Relaxed structures from a DFT study of Ni substituting for Si at the metastable form of the coincidence interface of Si-terminated NiSi2(111) with O-terminated α-quartz SiO2(0001)

They can include metastable forms and reference structures, such as a clean host or a free molecule. Learned potentials proposed many of the starting structures, and made any amorphous part.

A slab (Ni38O48Si93, net moment 3.7 μB), relaxed in r2SCAN with the first 33 atoms held:
179
Lattice="9.52 3.2978 0 -7.616 6.5957 0 0 0 39.92" pbc="T T F"
Si -4.725 6.438 15.118
Si 0.007 7.894 15.111
Si -1.216 3.281 15.294
Si 3.422 4.505 15.457
O 3.299 1.285 15.722
O 0.062 6.481 15.89
O -1.65 4.631 16.091
O -0.281 2.346 16.247
O 0.057 9.114 16.187
O -5.008 5.403 16.331
O 2.869 5.795 16.277
O 3.897 3.492 16.68
Si -0.904 5.771 17.042
Si 3.814 1.872 17.183
Si 0.181 2.374 17.831
Si 2.185 5.782 17.799
Si 0.182 8.958 17.827
Si -5.48 5.61 17.904
Si 5.989 5.664 18.043
Ni -1.783 7.681 18.413
Ni 2.107 1.283 18.648
Ni 0.314 4.602 18.624
Ni 4.049 4.513 18.654
Ni 2.094 7.889 18.708
Ni -3.618 4.494 18.822
Ni 7.812 4.509 18.758
Si 5.904 3.304 19.25
Si 0.221 0.179 19.264
Si 2.149 3.438 19.348
Si -1.619 3.474 19.327
Si -3.626 6.698 19.329
Si 3.986 6.716 19.282
Si 0.19 6.78 19.31
O 2.365 9.024 6.496
O -2.159 7.375 6.635
O 0.922 4.12 6.864
O 5.605 5.748 6.885
O 2.718 2.307 7.58
O 7.405 3.977 7.664
O -0.724 0.845 8.047
Si 1.933 9.236 8.039
O 4.072 2.456 8.07
Si 1.76 3.574 8.131
Si -2.753 7.575 8.123
Si 6.478 5.287 8.164
O -3.747 6.404 8.603
O 0.891 8.164 8.634
O -2.022 3.091 8.765
O 2.733 4.647 8.853
O -6.348 6.038 9.068
O 0.669 3.003 9.19
O 5.407 4.818 9.292
O -1.659 7.824 9.29
Si -4.89 6.228 9.722
Si -0.811 3.177 9.827
Si -0.18 8.156 9.832
Si 3.929 4.666 9.937
O -0.831 4.64 10.507
O 7.41 2.967 10.631
O -4.495 4.935 10.625
O 2.663 0.95 10.655
O 3.83 3.347 10.869
O 3.706 5.944 10.9
O 0.284 7.016 10.878
O -1.076 2.082 10.985
Si 3.14 2.119 11.643
Si -0.283 5.694 11.583
Si 7.877 4.064 11.709
Si 4.316 7.216 11.66
O 3.102 8.006 12.359
O 1.821 2.61 12.458
O 0.937 5.095 12.48
O -1.553 6.092 12.498
O 4.264 1.533 12.647
O 9.079 3.497 12.618
O 6.614 4.413 12.676
O 5.367 6.723 12.804
Si 1.166 3.765 13.372
Si -2.433 7.061 13.414
Si 2.333 8.979 13.363
Si 5.895 5.464 13.666
O -0.311 3.441 13.963
O -3.429 6.056 14.234
O 1.32 8.034 14.207
O -6.095 6.473 14.27
O -1.41 7.942 14.333
O 4.644 4.797 14.466
O 2.167 3.958 14.629
O -2.6 2.6 14.845
Si -1.716 7.78 20.764
Si 2.13 1.242 20.894
Si 0.261 4.531 20.89
Si 4.043 4.472 20.885
Si 2.125 7.824 20.934
Si 7.845 4.529 20.965
Si -3.534 4.557 21.001
Ni 0.228 0.128 21.724
Ni 5.945 3.372 21.677
Ni -3.599 6.747 21.749
Ni 0.202 6.734 21.708
Ni 4.059 6.7 21.672
Ni -1.639 3.431 21.755
Ni 2.152 3.426 21.757
Si 0.253 2.318 22.45
Si 2.128 5.637 22.411
Si 5.956 5.592 22.424
Si 4.044 2.324 22.479
Si -5.489 5.616 22.451
Si -1.681 5.647 22.455
Si 0.23 8.917 22.451
Si 0.224 0.119 24.035
Si -1.665 3.43 24.045
Si 2.159 3.414 24.041
Si 5.945 3.399 23.999
Si -3.588 6.734 24.041
Si 0.22 6.728 24.013
Si 4.05 6.722 24
Ni 2.147 5.636 24.733
Ni 0.246 2.312 24.771
Ni 4.064 2.321 24.835
Ni -5.492 5.62 24.823
Ni -1.69 5.65 24.787
Ni 5.941 5.595 24.76
Ni 0.226 8.913 24.801
Si -3.567 4.504 25.547
Si 0.233 4.531 25.488
Si 2.145 1.243 25.595
Si 4.027 4.523 25.559
Si 7.858 4.522 25.552
Si -1.664 7.824 25.637
Si 2.121 7.802 25.582
Si 0.24 2.338 27.108
Si 2.124 5.619 27.086
Si 5.941 5.604 27.117
Si -1.676 5.653 27.131
Si 4.064 2.315 27.179
Si -5.479 5.633 27.17
Si 0.232 8.902 27.155
Ni 0.223 4.539 27.702
Ni -3.56 4.496 27.839
Ni 7.858 4.533 27.839
Ni 2.139 1.284 27.914
Ni 4.001 4.502 27.853
Ni 2.111 7.789 27.893
Ni -1.63 7.826 27.989
Si 0.252 0.112 28.612
Si 4.038 6.698 28.636
Si -1.597 3.474 28.75
Si 5.943 3.454 28.724
Si -3.571 6.697 28.658
Si 1.984 3.53 28.866
Si 0.214 6.619 28.884
Ni 0.093 4.597 30.079
Si -3.596 4.42 30.214
Si 3.998 4.441 30.164
Si 7.942 4.471 30.151
Si 2.299 1.312 30.304
Si 2.159 7.809 30.258
Si -1.639 7.928 30.461
Ni -7.217 6.703 30.84
Ni -3.532 6.571 30.891
Ni 4.049 6.673 30.853
Ni 6.089 3.616 31.002
Ni -1.781 3.271 31.061
Ni 0.322 6.874 31.246
Ni 4.078 2.349 31.255
Ni 1.994 3.587 31.296
Si -1.623 5.577 31.358
Si 0.23 2.23 31.575
Si -5.413 5.573 31.821
Si 0.341 9.106 31.876
Si 2.235 5.933 32.145
Si 6.005 5.737 32.236
Ni 4.067 4.61 32.37
Si 0.17 4.565 32.467
Si 3.146 2.718 33.171
Si 0.086 0.334 33.267
Si 4.114 6.909 33.346
Si -1.237 2.722 33.453

A slab (Ni38O48Si93, net moment 3.7 μB), relaxed in r2SCAN with the first 33 atoms held:
179
Lattice="9.52 3.2978 0 -7.616 6.5957 0 0 0 39.92" pbc="T T F"
Si -4.725 6.438 15.118
Si 0.007 7.894 15.111
Si -1.216 3.281 15.294
Si 3.422 4.505 15.457
O 3.299 1.285 15.722
O 0.062 6.481 15.89
O -1.65 4.631 16.091
O -0.281 2.346 16.247
O 0.057 9.114 16.187
O -5.008 5.403 16.331
O 2.869 5.795 16.277
O 3.897 3.492 16.68
Si -0.904 5.771 17.042
Si 3.814 1.872 17.183
Si 0.181 2.374 17.831
Si 2.185 5.782 17.799
Si 0.182 8.958 17.827
Si -5.48 5.61 17.904
Si 5.989 5.664 18.043
Ni -1.783 7.681 18.413
Ni 2.107 1.283 18.648
Ni 0.314 4.602 18.624
Ni 4.049 4.513 18.654
Ni 2.094 7.889 18.708
Ni -3.618 4.494 18.822
Ni 7.812 4.509 18.758
Si 5.904 3.304 19.25
Si 0.221 0.179 19.264
Si 2.149 3.438 19.348
Si -1.619 3.474 19.327
Si -3.626 6.698 19.329
Si 3.986 6.716 19.282
Si 0.19 6.78 19.31
O 2.366 9.022 6.498
O -2.16 7.376 6.634
O 0.922 4.122 6.865
O 5.604 5.745 6.885
O 2.718 2.309 7.58
O 7.405 3.976 7.665
O -0.723 0.844 8.048
Si 1.934 9.235 8.041
O 4.072 2.456 8.071
Si 1.76 3.575 8.132
Si -2.754 7.575 8.123
Si 6.478 5.286 8.164
O -3.748 6.403 8.602
O 0.892 8.163 8.635
O -2.022 3.091 8.764
O 2.734 4.647 8.854
O -6.348 6.037 9.07
O 0.669 3.004 9.19
O 5.407 4.818 9.292
O -1.659 7.824 9.29
Si -4.889 6.229 9.723
Si -0.811 3.177 9.826
Si -0.18 8.155 9.832
Si 3.93 4.667 9.938
O -0.833 4.638 10.508
O 7.409 2.966 10.632
O -4.493 4.938 10.627
O 2.664 0.953 10.652
O 3.83 3.35 10.872
O 3.707 5.947 10.898
O 0.284 7.015 10.877
O -1.076 2.08 10.984
Si 3.141 2.12 11.643
Si -0.282 5.692 11.583
Si 7.876 4.063 11.708
Si 4.316 7.218 11.66
O 3.101 8.007 12.358
O 1.822 2.608 12.459
O 0.938 5.093 12.479
O -1.552 6.091 12.499
O 4.265 1.532 12.645
O 9.078 3.498 12.619
O 6.614 4.414 12.675
O 5.366 6.724 12.805
Si 1.166 3.764 13.372
Si -2.432 7.06 13.414
Si 2.332 8.979 13.363
Si 5.895 5.464 13.666
O -0.311 3.441 13.963
O -3.429 6.056 14.234
O 1.32 8.034 14.207
O -6.095 6.473 14.27
O -1.41 7.942 14.333
O 4.644 4.797 14.466
O 2.167 3.958 14.629
O -2.6 2.6 14.845
Si -1.712 7.78 20.764
Si 2.135 1.243 20.896
Si 0.257 4.53 20.886
Si 4.038 4.47 20.883
Si 2.124 7.828 20.937
Si 7.841 4.534 20.961
Si -3.535 4.552 21.003
Ni 0.223 0.142 21.723
Ni 5.943 3.376 21.675
Ni 0.205 6.73 21.71
Ni 4.051 6.693 21.674
Ni -1.639 3.43 21.759
Ni 2.143 3.428 21.759
Ni -3.586 6.743 21.753
Si -5.492 5.617 22.428
Si 2.122 5.633 22.428
Si 5.955 5.595 22.423
Si 0.228 8.916 22.439
Si 0.25 2.326 22.468
Si 4.04 2.327 22.467
Si -1.673 5.64 22.466
Si 0.215 0.136 24.03
Si -1.665 3.43 24.049
Si 2.144 3.425 24.042
Si 5.941 3.406 23.993
Si -3.579 6.733 24.041
Si 0.22 6.72 24.016
Si 4.04 6.719 24
Ni 0.239 2.331 24.814
Ni 4.051 2.33 24.813
Ni -5.501 5.624 24.77
Ni -1.676 5.635 24.816
Ni 2.136 5.636 24.772
Ni 5.937 5.605 24.763
Ni 0.221 8.907 24.782
Si -3.59 4.518 25.524
Si 7.845 4.512 25.538
Si 2.147 1.23 25.558
Si 0.235 4.537 25.559
Si 4.03 4.522 25.557
Si -1.678 7.829 25.603
Si 2.124 7.822 25.563
Si 0.239 2.335 27.139
Si -5.493 5.634 27.118
Si -1.677 5.647 27.148
Si 2.134 5.632 27.12
Si 5.934 5.602 27.11
Si 0.216 8.906 27.129
Si 4.054 2.326 27.15
Ni -3.595 4.521 27.811
Ni 7.849 4.502 27.831
Ni 2.152 1.243 27.862
Ni 4.026 4.512 27.867
Ni 0.235 4.554 27.866
Ni -1.679 7.83 27.937
Ni 2.122 7.821 27.871
Si -1.683 3.414 28.57
Si 0.247 0.139 28.659
Si 2.102 3.445 28.749
Si 5.959 3.436 28.741
Si -3.574 6.7 28.705
Si 0.212 6.743 28.736
Si 4.034 6.712 28.659
Si 2.241 1.282 30.195
Si 4.009 4.43 30.198
Si -3.578 4.47 30.187
Si 7.909 4.494 30.227
Si 2.127 7.811 30.239
Si 0.178 4.598 30.261
Si -1.733 7.883 30.444
Ni -1.683 3.384 30.76
Ni 0.301 0.114 30.896
Ni 4.061 6.697 30.901
Ni 6.053 3.546 31.018
Ni -3.581 6.567 30.969
Ni 0.184 6.784 31.014
Ni 1.959 3.549 31.076
Ni 4.011 2.339 31.327
Si -5.43 5.522 31.838
Si -1.686 5.521 31.811
Si 0.3 8.986 31.841
Si 2.024 5.794 31.901
Si 0.077 2.421 31.971
Si 6.039 5.699 31.976
Ni 1.916 1.208 32.439
Ni 3.994 4.702 32.425
Si -1.713 3.508 33.207
Si 3.134 2.846 33.294
Si 2.222 9.556 33.32
Si 3.622 6.937 33.35

A slab (Ni37O48Si94, net moment 3.7 μB), relaxed in r2SCAN with the first 33 atoms held:
179
Lattice="9.52 3.2978 0 -7.616 6.5957 0 0 0 39.92" pbc="T T F"
Si -4.725 6.438 15.118
Si 0.007 7.894 15.111
Si -1.216 3.281 15.294
Si 3.422 4.505 15.457
O 3.299 1.285 15.722
O 0.062 6.481 15.89
O -1.65 4.631 16.091
O -0.281 2.346 16.247
O 0.057 9.114 16.187
O -5.008 5.403 16.331
O 2.869 5.795 16.277
O 3.897 3.492 16.68
Si -0.904 5.771 17.042
Si 3.814 1.872 17.183
Si 0.181 2.374 17.831
Si 2.185 5.782 17.799
Si 0.182 8.958 17.827
Si -5.48 5.61 17.904
Si 5.989 5.664 18.043
Ni -1.783 7.681 18.413
Ni 2.107 1.283 18.648
Ni 0.314 4.602 18.624
Ni 4.049 4.513 18.654
Ni 2.094 7.889 18.708
Ni -3.618 4.494 18.822
Ni 7.812 4.509 18.758
Si 5.904 3.304 19.25
Si 0.221 0.179 19.264
Si 2.149 3.438 19.348
Si -1.619 3.474 19.327
Si -3.626 6.698 19.329
Si 3.986 6.716 19.282
Si 0.19 6.78 19.31
O 2.37 9.026 6.499
O -2.165 7.372 6.631
O 0.916 4.117 6.867
O 5.605 5.747 6.883
O 2.712 2.304 7.582
O 7.407 3.978 7.663
O -0.723 0.845 8.049
Si 1.934 9.236 8.041
O 4.068 2.453 8.066
Si 1.757 3.572 8.133
Si -2.757 7.573 8.12
Si 6.478 5.287 8.162
O -3.75 6.402 8.602
O 0.891 8.163 8.63
O -2.023 3.091 8.763
O 2.732 4.645 8.851
O -6.35 6.037 9.074
O 0.668 3.003 9.195
O 5.406 4.817 9.288
O -1.66 7.822 9.284
Si -4.89 6.227 9.724
Si -0.814 3.175 9.828
Si -0.181 8.153 9.828
Si 3.929 4.664 9.934
O -0.837 4.636 10.511
O 7.406 2.963 10.629
O -4.493 4.935 10.627
O 2.665 0.949 10.656
O 3.83 3.347 10.868
O 3.706 5.944 10.896
O 0.284 7.012 10.871
O -1.082 2.078 10.984
Si 3.14 2.12 11.643
Si -0.285 5.693 11.582
Si 7.877 4.058 11.707
Si 4.32 7.212 11.66
O 3.109 7.998 12.367
O 1.82 2.611 12.456
O 0.935 5.097 12.48
O -1.554 6.097 12.496
O 9.086 3.491 12.608
O 4.262 1.536 12.65
O 6.619 4.402 12.683
O 5.375 6.714 12.797
Si 1.165 3.766 13.371
Si -2.434 7.062 13.415
Si 2.335 8.976 13.362
Si 5.898 5.458 13.666
O -0.311 3.441 13.964
O -3.43 6.056 14.233
O 1.319 8.036 14.206
O -6.096 6.474 14.271
O -1.411 7.942 14.335
O 4.644 4.796 14.466
O 2.167 3.959 14.628
O -2.599 2.598 14.845
Si -1.711 7.782 20.763
Si 2.13 1.246 20.898
Si 0.258 4.535 20.885
Si 4.038 4.471 20.883
Si 2.126 7.826 20.937
Si 7.841 4.536 20.962
Si -3.534 4.551 21.002
Ni 0.22 0.139 21.724
Ni 5.943 3.378 21.676
Ni -3.589 6.744 21.74
Ni 0.205 6.734 21.71
Ni 4.056 6.69 21.677
Ni -1.635 3.433 21.758
Ni 2.14 3.433 21.764
Si -5.491 5.617 22.425
Si 2.122 5.638 22.43
Si 5.961 5.596 22.429
Si 0.226 8.917 22.449
Si 0.248 2.324 22.471
Si 4.038 2.325 22.459
Si -1.675 5.644 22.46
Si 0.209 0.131 24.033
Si -1.66 3.436 24.048
Si 2.139 3.431 24.047
Si 5.937 3.407 23.995
Si -3.587 6.733 24.027
Si 0.217 6.726 24.015
Si 4.05 6.714 24.001
Ni 0.237 2.324 24.819
Ni 4.04 2.322 24.8
Ni -5.501 5.618 24.762
Ni -1.689 5.648 24.803
Ni 2.137 5.648 24.78
Ni 5.957 5.604 24.776
Ni 0.209 8.909 24.8
Si -3.588 4.521 25.529
Si 0.225 4.543 25.528
Si 4.037 4.519 25.533
Si 2.143 1.219 25.562
Si 7.853 4.506 25.573
Si -1.69 7.833 25.614
Si 2.123 7.837 25.575
Si 0.241 2.336 27.138
Si 4.048 2.315 27.134
Si -5.483 5.636 27.112
Si 2.146 5.649 27.117
Si 5.962 5.592 27.123
Si -1.695 5.665 27.136
Si 0.209 8.912 27.146
Ni -3.588 4.519 27.823
Ni 4.052 4.495 27.83
Ni 0.219 4.578 27.813
Ni 2.152 1.232 27.87
Ni 7.88 4.492 27.892
Ni 2.131 7.852 27.897
Ni -1.707 7.839 27.968
Si -1.664 3.419 28.576
Si 2.101 3.48 28.637
Si 4.038 6.685 28.621
Si -3.585 6.695 28.747
Si 0.202 6.767 28.71
Si 0.272 0.157 28.759
Si 5.973 3.432 28.772
Si 2.235 1.387 30.202
Si -3.549 4.439 30.182
Si 4.046 4.374 30.171
Si 0.152 4.675 30.18
Si 2.124 7.853 30.232
Si 7.927 4.481 30.308
Si -1.839 7.898 30.513
Ni -1.628 3.396 30.777
Ni 4.076 6.606 30.844
Ni 1.972 3.672 30.883
Ni -3.636 6.53 31.039
Ni 0.162 6.842 30.992
Ni 0.411 0.217 31.097
Ni 6.032 3.524 31.065
Ni 3.854 2.296 31.567
Si -5.431 5.314 31.73
Si -1.669 5.532 31.813
Si 2.002 5.841 31.843
Si 0.314 8.995 31.875
Si 0.213 2.518 32.014
Si 6.046 5.667 31.968
Ni 3.925 4.693 32.392
Si 2.271 0.855 32.705
Si 2.332 3.214 33.204
Si -1.713 3.515 33.21
Si 3.6 6.87 33.373
Si 2.386 9.145 33.45
